Relaxed structures from a DFT study of these cases:
- Hf (P63/mmc)
- pseudomorphic Hf on bare ZrN(100)

They can include metastable forms and reference structures, such as a clean host or a free molecule. Learned potentials proposed many of the starting structures, and made any amorphous part.

Whole layers (HfN8Zr8, net moment 0.7 μB), relaxed in r2SCAN+rVV10 with the first 4 atoms held:
17
Lattice="2.693 -1.7953 0 1.7953 2.693 0 0 0 38.1" pbc="T T F"
Zr 0 0 2
N 2.244 0.449 2
N 0 0 4.289
Zr 2.244 0.449 4.289
Zr 2.693 -1.795 6.567
N 2.244 0.449 6.598
N 2.693 -1.794 8.845
Zr 2.244 0.45 8.89
N 2.244 0.45 11.149
Zr 2.693 -1.794 11.156
Zr 2.244 0.451 13.406
N 2.693 -1.793 13.47
N 2.244 0.451 15.72
Zr 2.692 -1.793 15.767
N 2.693 -1.793 17.981
Zr 2.244 0.451 18.033
Hf 2.693 -1.793 20.159

Whole layers (HfN8Zr8, net moment 0.6 μB), relaxed in r2SCAN+rVV10 with the first 4 atoms held:
17
Lattice="2.693 -1.7953 0 1.7953 2.693 0 0 0 38.1" pbc="T T F"
Zr 0 0 2
N 2.244 0.449 2
N 0 0 4.289
Zr 2.244 0.449 4.289
Zr 0 0 6.579
N 2.244 0.449 6.593
N 0 0 8.833
Zr 2.244 0.449 8.899
Zr 0 0 11.121
N 2.244 0.449 11.192
N 0 0 13.452
Zr 2.244 0.449 13.453
N 2.244 0.449 15.668
Zr 0 0 15.776
Zr 2.244 0.449 17.925
N 0 0 18.329
Hf 1.347 -0.898 20.387

Whole layers (HfN8Zr8, net moment 0.6 μB), relaxed in PBEsol with the first 4 atoms held:
17
Lattice="2.693 -1.7953 0 1.7953 2.693 0 0 0 38.1" pbc="T T F"
Zr 0 0 2
N 2.244 0.449 2
N 0 0 4.289
Zr 2.244 0.449 4.289
Zr 0 0 6.55
N 2.244 0.449 6.572
N 0 0 8.801
Zr 2.244 0.449 8.851
Zr 0 0 11.086
N 2.244 0.449 11.104
Zr 2.244 0.449 13.342
N 0 0 13.379
N 2.244 0.449 15.612
Zr 0 0 15.671
N 0 0 17.904
Zr 2.244 0.449 17.862
Hf 0 0 20.016

Whole layers (HfN8Zr8, net moment 0.6 μB), relaxed in rev-vdW-DF2 with the first 4 atoms held:
17
Lattice="2.693 -1.7953 0 1.7953 2.693 0 0 0 38.1" pbc="T T F"
Zr 0 0 2
N 2.244 0.449 2
N 0 0 4.289
Zr 2.244 0.449 4.289
Zr 0 0 6.571
N 2.244 0.449 6.597
N 0 0 8.844
Zr 2.244 0.449 8.893
Zr 0 0 11.151
N 2.244 0.449 11.162
Zr 2.244 0.449 13.419
N 0 0 13.465
N 2.244 0.449 15.715
Zr 0 0 15.773
N 0 0 18.015
Zr 2.244 0.449 17.996
Hf 0 0 20.164

Whole layers (HfN8Zr8, net moment 0.7 μB), relaxed in RPBE with the first 4 atoms held:
17
Lattice="2.693 -1.7953 0 1.7953 2.693 0 0 0 38.1" pbc="T T F"
Zr 0 0 2
N 2.244 0.449 2
N 0 0 4.289
Zr 2.244 0.449 4.289
Zr 0 0 6.603
N 2.244 0.449 6.63
N 0 0 8.91
Zr 2.244 0.449 8.952
Zr 0 0 11.247
N 2.244 0.449 11.245
Zr 2.244 0.449 13.532
N 0 0 13.589
Zr 0 0 15.925
N 2.244 0.449 15.869
N 0 0 18.182
Zr 2.244 0.449 18.191
Hf 0 0 20.381

Whole layers (Hf2N8Zr8, net moment 0.4 μB), relaxed in r2SCAN+rVV10 with the first 4 atoms held:
18
Lattice="2.693 -1.7953 0 1.7953 2.693 0 0 0 38.1" pbc="T T F"
Zr 0 0 2
N 2.244 0.449 2
N 0 0 4.289
Zr 2.244 0.449 4.289
Zr 0 0 6.571
N 2.244 0.449 6.598
N 0 0 8.829
Zr 2.244 0.449 8.9
Zr 0 0 11.126
N 2.244 0.449 11.186
N 0 0 13.444
Zr 2.244 0.449 13.437
N 2.244 0.449 15.696
Zr 0 0 15.778
N 0 0 18.047
Zr 2.244 0.449 17.957
Hf 0 0 20.275
Hf 2.244 0.449 22.228

Whole layers (Hf2N8Zr8, net moment 0.2 μB), relaxed in r2SCAN+rVV10 with the first 4 atoms held:
18
Lattice="2.693 -1.7953 0 1.7953 2.693 0 0 0 38.1" pbc="T T F"
Zr 0 0 2
N 2.244 0.449 2
N 0 0 4.289
Zr 2.244 0.449 4.289
Zr 0 0 6.581
N 2.244 0.449 6.588
N 0 0 8.847
Zr 2.244 0.449 8.885
Zr 0 0 11.137
N 2.244 0.449 11.182
N 0 0 13.419
Zr 2.244 0.449 13.457
Zr 0 0 15.727
N 2.244 0.449 15.784
N 0 0 18
Zr 2.244 0.449 18.018
Hf 1.347 -0.898 21.074
Hf 0.898 1.346 22.999

Whole layers (Hf2N8Zr8, net moment 0.4 μB), relaxed in PBEsol with the first 4 atoms held:
18
Lattice="2.693 -1.7953 0 1.7953 2.693 0 0 0 38.1" pbc="T T F"
Zr 0 0 2
N 2.244 0.449 2
N 0 0 4.289
Zr 2.244 0.449 4.289
Zr 0 0 6.554
N 2.244 0.449 6.57
N 0 0 8.799
Zr 2.244 0.449 8.852
Zr 0 0 11.075
N 2.244 0.449 11.121
N 0 0 13.365
Zr 2.244 0.449 13.365
N 2.244 0.449 15.612
Zr 0 0 15.67
Zr 2.244 0.449 17.835
N 0 0 17.94
Hf 0 0 20.149
Hf 2.244 0.449 22.072

Whole layers (Hf2N8Zr8, net moment 0.4 μB), relaxed in rev-vdW-DF2 with the first 4 atoms held:
18
Lattice="2.693 -1.7953 0 1.7953 2.693 0 0 0 38.1" pbc="T T F"
Zr 0 0 2
N 2.244 0.449 2
N 0 0 4.289
Zr 2.244 0.449 4.289
Zr 0 0 6.574
N 2.244 0.449 6.596
N 0 0 8.838
Zr 2.244 0.449 8.897
Zr 0 0 11.134
N 2.244 0.449 11.184
N 0 0 13.447
Zr 2.244 0.449 13.444
N 2.244 0.449 15.709
Zr 0 0 15.774
Zr 2.244 0.449 17.958
N 0 0 18.059
Hf 0 0 20.294
Hf 2.244 0.449 22.241

Whole layers (Hf2N8Zr8, net moment 0.5 μB), relaxed in RPBE with the first 4 atoms held:
18
Lattice="2.693 -1.7953 0 1.7953 2.693 0 0 0 38.1" pbc="T T F"
Zr 0 0 2
N 2.244 0.449 2
N 0 0 4.289
Zr 2.244 0.449 4.289
Zr 0 0 6.603
N 2.244 0.449 6.632
N 0 0 8.892
Zr 2.244 0.449 8.962
Zr 0 0 11.217
N 2.244 0.449 11.277
N 0 0 13.563
Zr 2.244 0.449 13.559
N 2.244 0.449 15.848
Zr 0 0 15.923
Zr 2.244 0.449 18.119
N 0 0 18.245
Hf 0 0 20.513
Hf 2.244 0.449 22.521

Whole layers (Hf3N8Zr8, net moment 0.7 μB), relaxed in r2SCAN+rVV10 with the first 4 atoms held:
19
Lattice="2.693 -1.7953 0 1.7953 2.693 0 0 0 38.1" pbc="T T F"
Zr 0 0 2
N 2.244 0.449 2
N 0 0 4.289
Zr 2.244 0.449 4.289
Zr 0 0 6.574
N 2.244 0.449 6.595
N 0 0 8.836
Zr 2.244 0.449 8.896
Zr 0 0 11.133
N 2.244 0.449 11.18
N 0 0 13.449
Zr 2.244 0.449 13.435
N 2.244 0.449 15.707
Zr 0 0 15.773
N 0 0 18.039
Zr 2.244 0.449 17.974
Hf 0 0 20.259
Hf 2.244 0.449 22.359
Hf 0 0 24.335

Whole layers (Hf3N8Zr8, net moment 0.4 μB), relaxed in PBEsol with the first 4 atoms held:
19
Lattice="2.693 -1.7953 0 1.7953 2.693 0 0 0 38.1" pbc="T T F"
Zr 0 0 2
N 2.244 0.449 2
N 0 0 4.289
Zr 2.244 0.449 4.289
Zr 0 0 6.557
N 2.244 0.449 6.568
N 0 0 8.805
Zr 2.244 0.449 8.85
Zr 0 0 11.081
N 2.244 0.449 11.118
N 0 0 13.371
Zr 2.244 0.449 13.366
N 2.244 0.449 15.622
Zr 0 0 15.67
Zr 2.244 0.449 17.849
N 0 0 17.941
Hf 0 0 20.138
Hf 2.244 0.449 22.209
Hf 0 0 24.13

Whole layers (Hf3N8Zr8, net moment 0.4 μB), relaxed in rev-vdW-DF2 with the first 4 atoms held:
19
Lattice="2.693 -1.7953 0 1.7953 2.693 0 0 0 38.1" pbc="T T F"
Zr 0 0 2
N 2.244 0.449 2
N 0 0 4.289
Zr 2.244 0.449 4.289
Zr 0 0 6.578
N 2.244 0.449 6.593
N 0 0 8.846
Zr 2.244 0.449 8.893
Zr 0 0 11.143
N 2.244 0.449 11.18
Zr 2.244 0.449 13.445
N 0 0 13.453
N 2.244 0.449 15.722
Zr 0 0 15.772
Zr 2.245 0.449 17.974
N 0 0 18.055
Hf 0.001 0 20.284
Hf 2.245 0.449 22.391
Hf 0.001 0 24.344

Whole layers (Hf3N8Zr8, net moment 0.5 μB), relaxed in RPBE with the first 4 atoms held:
19
Lattice="2.693 -1.7953 0 1.7953 2.693 0 0 0 38.1" pbc="T T F"
Zr 0 0 2
N 2.244 0.449 2
N 0 0 4.289
Zr 2.244 0.449 4.289
Zr 0 0 6.608
N 2.244 0.449 6.629
N 0 0 8.901
Zr 2.244 0.449 8.957
Zr 0 0 11.226
N 2.244 0.449 11.271
N 0 0 13.568
Zr 2.244 0.449 13.56
Zr 0 0 15.921
N 2.244 0.449 15.862
Zr 2.244 0.449 18.141
N 0 0 18.236
Hf 1.795 2.692 20.497
Hf 2.244 0.448 22.697
Hf 1.795 2.693 24.74
